Relaxed structures from a DFT study of these cases:
- MoCl5 adsorbed on a full inhibitor layer of CF3COOH (bound by CF3COOH + NH2* → C2O2F3* + NH3; 3.4 per nm²) on amorphous Si3N4 with 4.3 NH2 and 4.3 NH per nm²
- the reaction N-H* + MoCl5 → N-MoCl4* + HCl at a full inhibitor layer of CF3COOH (bound by CF3COOH + NH2* → C2O2F3* + NH3; 3.4 per nm²) on amorphous Si3N4 with 4.3 NH2 and 4.3 NH per nm²
- the reaction [C2F3O2]* + MoCl5 → Cl* + [C2F3O2]MoCl4 at a full inhibitor layer of CF3COOH (bound by CF3COOH + NH2* → C2O2F3* + NH3; 3.4 per nm²) on amorphous Si3N4 with 4.3 NH2 and 4.3 NH per nm²
- MoCl5 adsorbed on a full inhibitor layer of CF3COOH (bound by CF3COOH + NH2* → C2O2F3* + NH3; 3.4 per nm²), less one molecule per cell, on amorphous Si3N4 with 4.3 NH2 and 4.3 NH per nm²
- the reaction N-H* + MoCl5 → N-MoCl4* + HCl at a full inhibitor layer of CF3COOH (bound by CF3COOH + NH2* → C2O2F3* + NH3; 3.4 per nm²), less one molecule per cell, on amorphous Si3N4 with 4.3 NH2 and 4.3 NH per nm²
- the reaction [C2F3O2]* + MoCl5 → Cl* + [C2F3O2]MoCl4 at a full inhibitor layer of CF3COOH (bound by CF3COOH + NH2* → C2O2F3* + NH3; 3.4 per nm²), less one molecule per cell, on amorphous Si3N4 with 4.3 NH2 and 4.3 NH per nm²

They can include metastable forms and reference structures, such as a clean host or a free molecule. Learned potentials proposed many of the starting structures, and made any amorphous part.

A slab (C8Cl5F12H20MoN42O8Si31, net moment 1 μB), relaxed in r2SCAN+rVV10 with the first 39 atoms held:
127
Lattice="10.7284 0 0 0.5929 10.8538 0 0 0 27.5" pbc="T T F"
H 2.188 4.547 6
H 5.754 2.33 6.18
H 10.494 4.261 6.169
H 3.997 7.335 6.398
H 6.981 8.052 6.417
H 3.483 2.948 6.589
H 6.258 10.457 6.727
H 5.228 4.859 6.786
Si 1.007 4.577 6.898
H 1.956 8.568 7.009
H 10.335 1.802 7.178
N 3.734 6.919 7.282
Si 5.192 1.868 7.478
N 3.711 2.662 7.536
N 8.811 6.255 7.483
H 2.967 10.382 7.474
N 5.474 0.144 7.553
H 8.732 0.884 7.605
H 11.187 8.916 7.608
N 0.959 6.191 7.706
Si 7.428 7.49 7.714
N 8.138 0.096 7.828
Si 4.791 5.75 7.882
Si 2.231 7.385 7.867
N 10.335 8.554 8.019
N 1.193 3.546 8.275
Si 10.277 6.88 8.401
N 3.258 10.443 8.433
Si 10.619 2.415 8.501
N 6.178 6.616 8.522
Si 6.697 0.455 8.707
N 6.376 2.136 8.839
Si 2.889 3.427 8.774
Si 9.291 9.658 8.783
Si 8.696 4.95 8.914
N 7.897 8.588 8.904
N 9.094 3.269 8.985
N 3.942 4.813 9.137
N 2.371 7.853 9.543
Si 2.261 0.798 9.613
N 0.542 1.147 9.57
Si 3.476 9.264 9.638
Si 7.488 3.033 9.845
N 9.801 5.959 9.788
N 7.272 4.742 9.89
N 3.09 2.264 9.986
N 4.974 8.644 10.028
Si 6.633 8.917 10.031
Si 6.419 6.2 10.213
N 7.108 10.527 10.335
N 9.649 10.525 10.308
Si 3.938 5.092 10.831
N 3.408 10.565 10.808
Si 10.523 0.269 10.905
Si 1.961 7.077 11.107
N 7.046 7.584 11.071
N 5.009 6.296 11.24
N 2.306 5.344 11.273
N 7.739 2.471 11.485
Si 10.032 5.754 11.457
Si 8.434 10.308 11.496
Si 3.673 2.454 11.601
Si 4.689 7.948 11.64
N 0.957 9.685 11.621
N 4.662 3.8 11.652
N 10.523 4.109 11.811
N 11.109 7.057 11.751
N 3.026 7.999 12.149
N 4.743 1.254 12.157
N 10.471 1.37 12.279
Si 9.401 2.785 12.33
Si 1.441 4.22 12.283
N 8.957 8.838 12.349
Si 4.365 10.706 12.258
Si 10.637 8.57 12.446
Si 6.436 1.682 12.489
N 2.214 2.693 12.528
N 8.729 6.016 12.525
Si 7.937 7.486 12.49
H 4.872 4.117 12.598
N 5.268 9.286 12.605
N 7.391 0.343 12.875
Si 2.127 9.363 12.865
Si 1.278 1.388 13.171
H 8.538 5.291 13.22
N 2.928 10.844 13.313
H 5.527 9.185 13.578
H 7.831 10.629 13.697
N 8.976 3.322 13.879
O 1.377 4.862 13.876
O 7.006 7.633 13.888
N 0.852 8.811 13.882
O 6.23 2.544 13.958
O 3.603 5.141 14.174
H 8.148 3.052 14.38
H 9.713 3.591 14.516
C 2.469 5.137 14.568
O 0.776 1.75 14.742
H 0.91 8.173 14.661
O 6.865 5.547 14.767
C 6.639 6.719 14.784
O 5.415 0.702 14.996
C 5.793 1.841 15.009
F 4.549 7.65 15.35
O 2.758 2.408 15.618
C 1.612 2.073 15.722
C 5.774 7.403 15.868
C 2.115 5.539 16.02
Cl 9.156 10.505 16.009
F 1.878 6.87 16.053
F 6.285 8.588 16.231
C 5.93 2.642 16.323
F 5.242 3.773 16.299
Cl 9.412 7.354 16.261
F 7.237 2.938 16.502
F 1.009 4.92 16.453
F 3.104 5.281 16.854
F 5.64 6.641 16.936
C 0.909 1.932 17.09
F 10.396 2.424 17.062
F 0.836 0.619 17.387
F 5.529 1.906 17.352
Mo 9.483 9.145 17.765
F 1.595 2.539 18.045
Cl 0.766 8.586 18.482
Cl 7.875 8.145 18.95
Cl 8.737 0.122 19.136

A slab (C8Cl5F12H20MoN42O8Si31, net moment 1 μB), relaxed in r2SCAN+rVV10 with the first 39 atoms held:
127
Lattice="10.7284 0 0 0.5929 10.8538 0 0 0 27.5" pbc="T T F"
H 2.188 4.547 6
H 5.754 2.33 6.18
H 10.494 4.261 6.169
H 3.997 7.335 6.398
H 6.981 8.052 6.417
H 3.483 2.948 6.589
H 6.258 10.457 6.727
H 5.228 4.859 6.786
Si 1.007 4.577 6.898
H 1.956 8.568 7.009
H 10.335 1.802 7.178
N 3.734 6.919 7.282
Si 5.192 1.868 7.478
N 3.711 2.662 7.536
N 8.811 6.255 7.483
H 2.967 10.382 7.474
N 5.474 0.144 7.553
H 8.732 0.884 7.605
H 11.187 8.916 7.608
N 0.959 6.191 7.706
Si 7.428 7.49 7.714
N 8.138 0.096 7.828
Si 4.791 5.75 7.882
Si 2.231 7.385 7.867
N 10.335 8.554 8.019
N 1.193 3.546 8.275
Si 10.277 6.88 8.401
N 3.258 10.443 8.433
Si 10.619 2.415 8.501
N 6.178 6.616 8.522
Si 6.697 0.455 8.707
N 6.376 2.136 8.839
Si 2.889 3.427 8.774
Si 9.291 9.658 8.783
Si 8.696 4.95 8.914
N 7.897 8.588 8.904
N 9.094 3.269 8.985
N 3.942 4.813 9.137
N 2.371 7.853 9.543
Si 2.262 0.796 9.614
N 0.542 1.146 9.565
Si 3.479 9.263 9.639
Si 7.489 3.034 9.841
N 9.803 5.957 9.787
N 7.271 4.742 9.887
N 3.086 2.265 9.991
N 4.976 8.645 10.031
Si 6.634 8.919 10.035
Si 6.418 6.201 10.215
N 7.107 10.53 10.34
N 9.647 10.525 10.307
Si 3.937 5.091 10.828
N 3.413 10.565 10.811
Si 10.523 0.268 10.897
Si 1.961 7.077 11.101
N 7.036 7.589 11.086
N 5.006 6.294 11.235
N 2.303 5.343 11.265
N 7.746 2.469 11.474
Si 10.028 5.755 11.454
Si 8.433 10.315 11.501
Si 3.672 2.453 11.605
N 4.664 3.797 11.644
Si 4.695 7.945 11.644
N 0.962 9.681 11.602
N 11.107 7.058 11.744
N 10.524 4.117 11.832
N 3.025 7.997 12.146
N 4.743 1.254 12.167
N 10.474 1.368 12.271
Si 9.405 2.783 12.327
Si 1.448 4.229 12.291
N 8.956 8.842 12.346
Si 4.369 10.704 12.264
Si 10.634 8.574 12.425
Si 6.441 1.691 12.483
N 2.219 2.702 12.544
N 8.71 6.01 12.505
Si 7.935 7.49 12.502
H 4.876 4.116 12.588
N 5.263 9.28 12.62
N 7.4 0.358 12.878
Si 2.129 9.367 12.851
Si 1.277 1.393 13.174
H 8.593 5.328 13.256
N 2.923 10.847 13.314
H 5.498 9.154 13.598
H 7.9 10.681 13.734
O 6.233 2.595 13.921
N 8.983 3.332 13.88
O 1.41 4.948 13.858
O 6.999 7.589 13.907
N 0.846 8.819 13.858
O 3.637 5.297 14.044
H 9.725 3.731 14.438
C 2.505 5.412 14.431
H 8.323 2.864 14.478
O 0.74 1.821 14.713
H 0.863 8.257 14.691
C 5.798 1.934 15
O 5.479 0.78 15.054
C 7.265 7.11 15.123
O 8.136 6.351 15.431
C 1.506 2.26 15.701
O 2.697 2.374 15.713
C 2.224 6.187 15.74
F 2.896 7.346 15.716
F 5.492 8.632 15.707
Cl 9.217 9.735 15.825
F 0.926 6.477 15.907
F 5.237 3.997 16.047
C 5.855 2.838 16.248
C 6.24 7.619 16.172
F 7.159 3.099 16.51
F 5.427 6.614 16.505
F 10.901 3.979 16.581
F 2.638 5.479 16.789
C 0.621 2.742 16.877
Cl 1.516 10.056 16.924
F 10.264 1.972 17.059
F 5.333 2.234 17.301
F 6.86 8.033 17.273
Mo 10.255 9.815 17.923
F 1.304 2.793 18.006
Cl 9.811 7.667 18.253
Cl 8.061 0.378 18.579
Cl 11.235 9.978 19.993

A slab (C8Cl5F12H20MoN42O8Si31, net moment 1 μB), relaxed in r2SCAN+rVV10 with the first 39 atoms held:
127
Lattice="10.7284 0 0 0.5929 10.8538 0 0 0 27.5" pbc="T T F"
H 2.188 4.547 6
H 5.754 2.33 6.18
H 10.494 4.261 6.169
H 3.997 7.335 6.398
H 6.981 8.052 6.417
H 3.483 2.948 6.589
H 6.258 10.457 6.727
H 5.228 4.859 6.786
Si 1.007 4.577 6.898
H 1.956 8.568 7.009
H 10.335 1.802 7.178
N 3.734 6.919 7.282
Si 5.192 1.868 7.478
N 3.711 2.662 7.536
N 8.811 6.255 7.483
H 2.967 10.382 7.474
N 5.474 0.144 7.553
H 8.732 0.884 7.605
H 11.187 8.916 7.608
N 0.959 6.191 7.706
Si 7.428 7.49 7.714
N 8.138 0.096 7.828
Si 4.791 5.75 7.882
Si 2.231 7.385 7.867
N 10.335 8.554 8.019
N 1.193 3.546 8.275
Si 10.277 6.88 8.401
N 3.258 10.443 8.433
Si 10.619 2.415 8.501
N 6.178 6.616 8.522
Si 6.697 0.455 8.707
N 6.376 2.136 8.839
Si 2.889 3.427 8.774
Si 9.291 9.658 8.783
Si 8.696 4.95 8.914
N 7.897 8.588 8.904
N 9.094 3.269 8.985
N 3.942 4.813 9.137
N 2.371 7.853 9.543
Si 2.262 0.799 9.613
N 0.542 1.146 9.568
Si 3.476 9.263 9.637
Si 7.487 3.033 9.845
N 9.802 5.959 9.788
N 7.272 4.742 9.891
N 3.088 2.267 9.991
N 4.974 8.644 10.023
Si 6.632 8.919 10.03
Si 6.419 6.2 10.212
N 7.109 10.528 10.336
N 9.65 10.522 10.307
Si 3.937 5.092 10.832
N 3.409 10.565 10.808
Si 10.524 0.267 10.903
Si 1.962 7.077 11.108
N 7.042 7.586 11.072
N 5.008 6.297 11.237
N 2.305 5.343 11.276
N 7.738 2.471 11.485
Si 10.032 5.755 11.457
Si 8.437 10.303 11.496
Si 3.673 2.457 11.606
Si 4.694 7.949 11.635
N 0.958 9.683 11.619
N 4.661 3.803 11.658
N 10.521 4.111 11.815
N 11.111 7.055 11.754
N 3.03 8 12.145
N 4.745 1.255 12.156
N 10.472 1.37 12.274
Si 9.401 2.784 12.327
Si 1.44 4.222 12.289
N 8.96 8.833 12.348
Si 4.367 10.708 12.257
Si 10.641 8.568 12.449
Si 6.44 1.675 12.49
N 2.214 2.696 12.538
N 8.728 6.018 12.526
Si 7.935 7.487 12.488
H 4.886 4.122 12.6
N 5.269 9.287 12.601
N 7.398 0.339 12.871
Si 2.132 9.364 12.859
Si 1.276 1.387 13.172
H 8.508 5.274 13.191
N 2.93 10.846 13.311
H 5.546 9.193 13.569
H 7.889 10.647 13.716
N 8.977 3.33 13.877
O 1.368 4.865 13.884
O 7.001 7.635 13.89
N 0.863 8.808 13.878
O 6.235 2.519 13.968
O 3.585 5.201 14.19
H 8.197 2.988 14.413
H 9.724 3.627 14.489
C 2.45 5.162 14.58
O 6.687 5.501 14.587
O 0.753 1.737 14.739
C 6.565 6.682 14.709
H 0.923 8.181 14.665
O 5.404 0.673 14.99
C 5.786 1.811 15.01
F 4.593 7.771 15.41
C 1.56 2.07 15.737
O 2.71 2.399 15.664
C 5.783 7.334 15.875
Cl 9.197 10.177 15.937
C 2.092 5.536 16.039
Cl 9.391 7.069 15.999
F 1.868 6.87 16.106
C 5.904 2.614 16.324
F 5.211 3.742 16.287
F 6.427 8.415 16.363
F 7.207 2.92 16.519
F 0.979 4.918 16.456
F 3.074 5.25 16.872
F 5.575 6.484 16.858
F 10.313 2.49 17.013
C 0.81 1.96 17.084
F 0.682 0.658 17.401
F 5.493 1.882 17.351
Mo 9.268 8.669 17.656
F 1.485 2.56 18.055
Cl 0.548 8.73 18.492
Cl 8.15 7.093 18.849
Cl 8.053 10.204 18.808

A slab (C8F12H20N42O8Si31), relaxed in r2SCAN+rVV10 with the first 39 atoms held:
121
Lattice="10.7284 0 0 0.5929 10.8538 0 0 0 25" pbc="T T F"
H 2.188 4.547 6
H 5.754 2.33 6.18
H 10.494 4.261 6.169
H 3.997 7.335 6.398
H 6.981 8.052 6.418
H 3.483 2.948 6.589
H 6.258 10.457 6.727
H 5.228 4.859 6.786
Si 1.007 4.577 6.898
H 1.956 8.568 7.009
H 10.335 1.802 7.179
N 3.734 6.919 7.282
Si 5.192 1.868 7.478
N 3.711 2.662 7.536
N 8.811 6.255 7.483
H 2.967 10.382 7.474
N 5.474 0.144 7.553
H 8.732 0.884 7.606
H 11.187 8.916 7.608
N 0.959 6.191 7.706
Si 7.428 7.49 7.714
N 8.138 0.096 7.828
Si 4.791 5.75 7.882
Si 2.231 7.385 7.867
N 10.335 8.554 8.019
N 1.193 3.546 8.275
Si 10.277 6.88 8.401
N 3.258 10.443 8.433
Si 10.619 2.415 8.501
N 6.178 6.616 8.522
Si 6.697 0.455 8.707
N 6.376 2.136 8.839
Si 2.889 3.427 8.774
Si 9.291 9.658 8.783
Si 8.696 4.95 8.914
N 7.897 8.588 8.904
N 9.094 3.269 8.985
N 3.942 4.813 9.137
N 2.371 7.853 9.543
Si 2.262 0.797 9.613
N 0.542 1.145 9.564
Si 3.477 9.263 9.637
Si 7.489 3.033 9.842
N 9.801 5.959 9.788
N 7.272 4.742 9.89
N 3.088 2.265 9.989
N 4.975 8.644 10.03
Si 6.633 8.917 10.033
Si 6.418 6.2 10.213
N 7.107 10.528 10.338
N 9.647 10.525 10.307
Si 3.936 5.093 10.83
N 3.41 10.565 10.808
Si 10.524 0.268 10.899
Si 1.961 7.077 11.106
N 7.044 7.584 11.076
N 5.008 6.296 11.238
N 2.304 5.344 11.273
N 7.744 2.468 11.478
Si 10.031 5.754 11.455
Si 8.434 10.311 11.499
Si 3.67 2.453 11.605
Si 4.689 7.947 11.641
N 0.96 9.682 11.608
N 4.656 3.801 11.655
N 11.108 7.057 11.749
N 10.524 4.112 11.814
N 3.024 7.999 12.148
N 4.745 1.254 12.158
N 10.475 1.369 12.27
Si 9.406 2.782 12.324
Si 1.443 4.224 12.288
N 8.956 8.839 12.349
Si 4.369 10.704 12.258
Si 10.638 8.572 12.435
Si 6.441 1.687 12.485
N 2.215 2.698 12.537
N 8.727 6.017 12.525
Si 7.935 7.487 12.494
H 4.872 4.117 12.599
N 5.269 9.282 12.611
N 7.4 0.352 12.879
Si 2.126 9.367 12.857
Si 1.277 1.389 13.174
H 8.535 5.293 13.221
N 2.93 10.844 13.309
H 5.481 9.16 13.594
H 7.852 10.651 13.711
O 6.231 2.572 13.936
N 8.994 3.328 13.873
O 1.375 4.871 13.88
O 7.014 7.623 13.904
N 0.846 8.82 13.873
O 3.585 5.252 14.182
H 8.251 2.958 14.441
H 9.74 3.682 14.456
C 2.452 5.191 14.576
O 0.761 1.733 14.738
H 0.921 8.206 14.667
C 6.818 6.77 14.911
O 5.444 0.737 15.009
C 5.785 1.888 14.997
O 7.23 5.654 15.015
F 4.788 7.873 15.462
C 1.574 2.052 15.738
O 2.713 2.414 15.656
C 2.074 5.557 16.032
C 5.958 7.46 15.996
F 5.241 3.902 16.147
F 1.694 6.856 16.074
C 5.863 2.739 16.281
F 7.169 2.977 16.536
F 1.04 4.827 16.472
F 6.595 8.544 16.461
F 3.093 5.401 16.854
F 5.704 6.643 16.999
C 0.842 1.873 17.089
F 10.354 2.434 17.056
F 0.69 0.564 17.335
F 5.353 2.082 17.311
F 1.538 2.415 18.078

A slab (C8Cl5F12H20MoN42O8Si31, net moment 1 μB), relaxed in r2SCAN+rVV10 with the first 39 atoms held:
127
Lattice="10.7284 0 0 0.5929 10.8538 0 0 0 27.5" pbc="T T F"
H 2.188 4.547 6
H 5.754 2.33 6.18
H 10.494 4.261 6.169
H 3.997 7.335 6.398
H 6.981 8.052 6.417
H 3.483 2.948 6.589
H 6.258 10.457 6.727
H 5.228 4.859 6.786
Si 1.007 4.577 6.898
H 1.956 8.568 7.009
H 10.335 1.802 7.178
N 3.734 6.919 7.282
Si 5.192 1.868 7.478
N 3.711 2.662 7.536
N 8.811 6.255 7.483
H 2.967 10.382 7.474
N 5.474 0.144 7.553
H 8.732 0.884 7.605
H 11.187 8.916 7.608
N 0.959 6.191 7.706
Si 7.428 7.49 7.714
N 8.138 0.096 7.828
Si 4.791 5.75 7.882
Si 2.231 7.385 7.867
N 10.335 8.554 8.019
N 1.193 3.546 8.275
Si 10.277 6.88 8.401
N 3.258 10.443 8.433
Si 10.619 2.415 8.501
N 6.178 6.616 8.522
Si 6.697 0.455 8.707
N 6.376 2.136 8.839
Si 2.889 3.427 8.774
Si 9.291 9.658 8.783
Si 8.696 4.95 8.914
N 7.897 8.588 8.904
N 9.094 3.269 8.985
N 3.942 4.813 9.137
N 2.371 7.853 9.543
Si 2.256 0.795 9.615
N 0.537 1.143 9.573
Si 3.476 9.263 9.635
Si 7.486 3.035 9.846
N 9.813 5.957 9.788
N 7.268 4.742 9.88
N 3.086 2.26 9.984
N 4.969 8.647 10.035
Si 6.628 8.918 10.027
Si 6.419 6.201 10.215
N 7.109 10.525 10.333
N 9.652 10.514 10.313
Si 3.942 5.09 10.829
N 3.398 10.556 10.81
Si 10.518 0.276 10.915
Si 1.963 7.072 11.111
N 7.033 7.594 11.071
N 5.005 6.298 11.238
N 2.308 5.345 11.267
N 7.743 2.471 11.484
Si 10.028 5.742 11.457
Si 8.43 10.293 11.495
Si 3.68 2.454 11.593
N 4.678 3.793 11.629
Si 4.693 7.948 11.649
N 0.943 9.677 11.639
N 10.538 4.112 11.836
N 0.386 7.044 11.782
N 4.75 1.25 12.139
N 3.016 8 12.161
N 10.477 1.373 12.288
Si 9.401 2.787 12.342
Si 1.459 4.228 12.298
Si 4.371 10.71 12.255
Si 10.623 8.549 12.445
N 8.951 8.821 12.353
Si 6.442 1.676 12.485
N 2.23 2.7 12.53
N 8.671 5.972 12.453
Si 7.921 7.466 12.491
H 4.896 4.108 12.574
N 5.255 9.283 12.624
N 7.391 0.332 12.866
Si 2.145 9.384 12.856
Si 1.285 1.413 13.188
H 8.54 5.284 13.197
N 2.332 0.014 13.293
H 5.482 9.169 13.606
H 7.855 10.638 13.704
N 8.96 3.319 13.882
O 1.468 4.875 13.886
O 6.997 7.593 13.887
N 0.848 8.844 13.918
O 6.224 2.523 13.955
O 3.711 5.144 14.042
H 8.102 3.094 14.356
H 9.68 3.569 14.544
C 2.6 5.171 14.501
O 0.755 1.813 14.739
O 6.94 5.5 14.752
C 6.76 6.676 14.832
O 5.411 0.664 14.966
C 5.786 1.803 14.999
Cl 9.817 7.047 15.302
C 1.537 2.214 15.742
O 2.71 2.444 15.682
F 4.954 7.883 15.716
F 2.255 7.045 15.825
Mo 11.055 8.945 15.78
Cl 9.591 10.595 15.792
C 2.362 5.685 15.933
C 6.154 7.373 16.07
C 5.925 2.589 16.32
F 5.291 3.749 16.279
Cl 2.364 9.838 16.255
F 7.244 2.826 16.516
F 1.243 5.229 16.474
F 6.925 8.389 16.471
F 3.377 5.43 16.726
F 10.342 3.152 16.779
C 0.709 2.415 17.045
F 5.994 6.525 17.063
F 5.475 1.87 17.334
F 0.295 1.251 17.549
F 1.438 3.029 17.96
Cl 10.974 8.179 17.986
H 2.484 8.191 18.783
Cl 3.705 7.968 19.138

A slab (C8Cl4F12H19MoN42O8Si31, net moment 1 μB), relaxed in r2SCAN+rVV10 with the first 39 atoms held:
125
Lattice="10.7284 0 0 0.5929 10.8538 0 0 0 27.5" pbc="T T F"
H 2.188 4.547 6
H 5.754 2.33 6.18
H 10.494 4.261 6.169
H 3.997 7.335 6.398
H 6.981 8.052 6.417
H 3.483 2.948 6.589
H 6.258 10.457 6.727
H 5.228 4.859 6.786
Si 1.007 4.577 6.898
H 1.956 8.568 7.009
H 10.335 1.802 7.178
N 3.734 6.919 7.282
Si 5.192 1.868 7.478
N 3.711 2.662 7.536
N 8.811 6.255 7.483
H 2.967 10.382 7.474
N 5.474 0.144 7.553
H 8.732 0.884 7.605
H 11.187 8.916 7.608
N 0.959 6.191 7.706
Si 7.428 7.49 7.714
N 8.138 0.096 7.828
Si 4.791 5.75 7.882
Si 2.231 7.385 7.867
N 10.335 8.554 8.019
N 1.193 3.546 8.275
Si 10.277 6.88 8.401
N 3.258 10.443 8.433
Si 10.619 2.415 8.501
N 6.178 6.616 8.522
Si 6.697 0.455 8.707
N 6.376 2.136 8.839
Si 2.889 3.427 8.774
Si 9.291 9.658 8.783
Si 8.696 4.95 8.914
N 7.897 8.588 8.904
N 9.094 3.269 8.985
N 3.942 4.813 9.137
N 2.371 7.853 9.543
Si 2.256 0.795 9.615
N 0.537 1.143 9.573
Si 3.476 9.263 9.635
Si 7.486 3.035 9.845
N 9.813 5.957 9.789
N 7.269 4.742 9.88
N 3.085 2.26 9.984
N 4.969 8.647 10.036
Si 6.628 8.918 10.026
Si 6.419 6.201 10.214
N 7.109 10.526 10.334
N 9.653 10.511 10.314
Si 3.942 5.091 10.829
N 3.398 10.556 10.81
Si 10.519 0.273 10.915
Si 1.962 7.073 11.112
N 7.035 7.594 11.071
N 5.006 6.298 11.24
N 2.309 5.346 11.269
N 7.743 2.471 11.484
Si 10.028 5.741 11.458
Si 8.431 10.291 11.496
Si 3.681 2.453 11.592
N 4.678 3.793 11.629
Si 4.691 7.948 11.649
N 0.943 9.675 11.642
N 10.539 4.111 11.839
N 0.385 7.043 11.786
N 4.75 1.249 12.141
N 3.016 7.999 12.164
N 10.478 1.371 12.289
Si 9.401 2.786 12.341
Si 1.461 4.227 12.297
Si 4.37 10.709 12.255
N 8.951 8.82 12.357
Si 6.442 1.674 12.483
N 2.231 2.699 12.531
N 8.668 5.968 12.452
Si 7.922 7.464 12.489
Si 10.624 8.548 12.452
H 4.896 4.108 12.574
N 5.255 9.282 12.624
N 7.392 0.332 12.867
Si 2.143 9.383 12.86
Si 1.287 1.412 13.186
H 8.541 5.282 13.197
N 2.333 0.013 13.295
H 5.484 9.171 13.605
H 7.854 10.637 13.704
N 8.96 3.318 13.882
O 1.473 4.872 13.889
O 6.996 7.591 13.887
N 0.848 8.847 13.923
O 6.224 2.522 13.955
O 3.718 5.137 14.051
H 8.101 3.093 14.354
H 9.68 3.567 14.544
C 2.604 5.165 14.504
O 0.756 1.812 14.74
O 6.946 5.506 14.776
C 6.763 6.683 14.839
O 5.417 0.663 14.973
C 5.789 1.804 15
Cl 9.819 7.042 15.283
C 1.537 2.214 15.741
O 2.712 2.441 15.686
F 4.97 7.922 15.72
F 2.258 7.048 15.81
Mo 11.042 8.944 15.79
Cl 9.571 10.588 15.821
C 2.361 5.692 15.93
C 6.164 7.395 16.071
C 5.924 2.594 16.319
F 5.287 3.753 16.276
Cl 2.355 9.834 16.268
F 7.24 2.836 16.52
F 1.24 5.241 16.472
F 6.95 8.401 16.469
F 3.373 5.443 16.733
F 10.341 3.157 16.775
C 0.708 2.422 17.042
F 5.986 6.557 17.073
F 5.472 1.877 17.336
F 0.296 1.261 17.554
F 1.438 3.042 17.955
Cl 10.963 8.167 17.967

A slab (C8F12H20N42O8Si31), relaxed in r2SCAN+rVV10 with the first 39 atoms held:
121
Lattice="10.7284 0 0 0.5929 10.8538 0 0 0 25" pbc="T T F"
H 2.188 4.547 6
H 5.754 2.33 6.18
H 10.494 4.261 6.169
H 3.997 7.335 6.398
H 6.981 8.052 6.418
H 3.483 2.948 6.589
H 6.258 10.457 6.727
H 5.228 4.859 6.786
Si 1.007 4.577 6.898
H 1.956 8.568 7.009
H 10.335 1.802 7.179
N 3.734 6.919 7.282
Si 5.192 1.868 7.478
N 3.711 2.662 7.536
N 8.811 6.255 7.483
H 2.967 10.382 7.474
N 5.474 0.144 7.553
H 8.732 0.884 7.606
H 11.187 8.916 7.608
N 0.959 6.191 7.706
Si 7.428 7.49 7.714
N 8.138 0.096 7.828
Si 4.791 5.75 7.882
Si 2.231 7.385 7.867
N 10.335 8.554 8.019
N 1.193 3.546 8.275
Si 10.277 6.88 8.401
N 3.258 10.443 8.433
Si 10.619 2.415 8.501
N 6.178 6.616 8.522
Si 6.697 0.455 8.707
N 6.376 2.136 8.839
Si 2.889 3.427 8.774
Si 9.291 9.658 8.783
Si 8.696 4.95 8.914
N 7.897 8.588 8.904
N 9.094 3.269 8.985
N 3.942 4.813 9.137
N 2.371 7.853 9.543
Si 2.261 0.797 9.613
N 0.539 1.139 9.562
Si 3.479 9.263 9.639
Si 7.495 3.032 9.833
N 9.803 5.958 9.785
N 7.27 4.739 9.884
N 3.087 2.263 9.99
N 4.976 8.647 10.04
Si 6.636 8.917 10.036
Si 6.418 6.197 10.213
N 7.106 10.53 10.346
N 9.643 10.516 10.316
Si 3.932 5.093 10.828
N 3.412 10.566 10.809
Si 10.525 0.257 10.898
Si 1.954 7.079 11.11
N 7.046 7.583 11.075
N 5.006 6.295 11.235
N 2.299 5.345 11.274
N 7.766 2.455 11.456
Si 10.027 5.751 11.451
Si 8.428 10.324 11.516
Si 3.668 2.452 11.607
N 4.659 3.796 11.634
Si 4.687 7.942 11.647
N 0.958 9.674 11.617
N 10.521 4.113 11.815
N 11.099 7.056 11.755
N 4.743 1.257 12.184
N 3.022 7.995 12.154
N 10.48 1.359 12.264
Si 9.42 2.773 12.312
Si 1.441 4.224 12.293
Si 4.368 10.703 12.261
N 8.946 8.849 12.374
Si 6.443 1.721 12.47
N 2.211 2.694 12.537
N 8.702 5.997 12.496
Si 7.934 7.484 12.49
Si 10.63 8.571 12.452
H 4.895 4.112 12.573
N 5.266 9.276 12.625
N 7.389 0.383 12.899
Si 2.122 9.36 12.868
Si 1.278 1.382 13.176
H 8.577 5.313 13.24
N 2.931 10.838 13.313
H 5.436 9.135 13.614
H 7.82 10.687 13.732
O 6.273 2.766 13.8
N 9.039 3.291 13.895
O 1.371 4.87 13.883
O 6.96 7.527 13.873
N 0.842 8.817 13.884
O 3.601 5.131 14.134
H 9.818 3.7 14.398
H 8.539 2.689 14.531
C 2.477 5.145 14.557
O 0.75 1.717 14.736
H 0.896 8.208 14.686
C 5.904 2.279 14.983
C 7.421 7.346 15.111
O 5.568 1.153 15.218
O 8.527 7.018 15.426
C 1.533 2.09 15.742
O 2.663 2.483 15.671
F 6.007 4.581 15.669
F 5.116 7.303 15.75
C 2.173 5.565 16.013
F 1.986 6.904 16.046
C 6.108 3.323 16.106
C 6.325 7.732 16.129
F 6.28 9.081 16.174
F 1.061 4.99 16.48
F 7.366 3.152 16.573
F 3.184 5.271 16.812
F 10.298 2.558 16.996
C 0.766 1.954 17.076
F 5.263 3.136 17.102
F 0.56 0.656 17.339
F 6.595 7.27 17.336
F 1.451 2.49 18.074
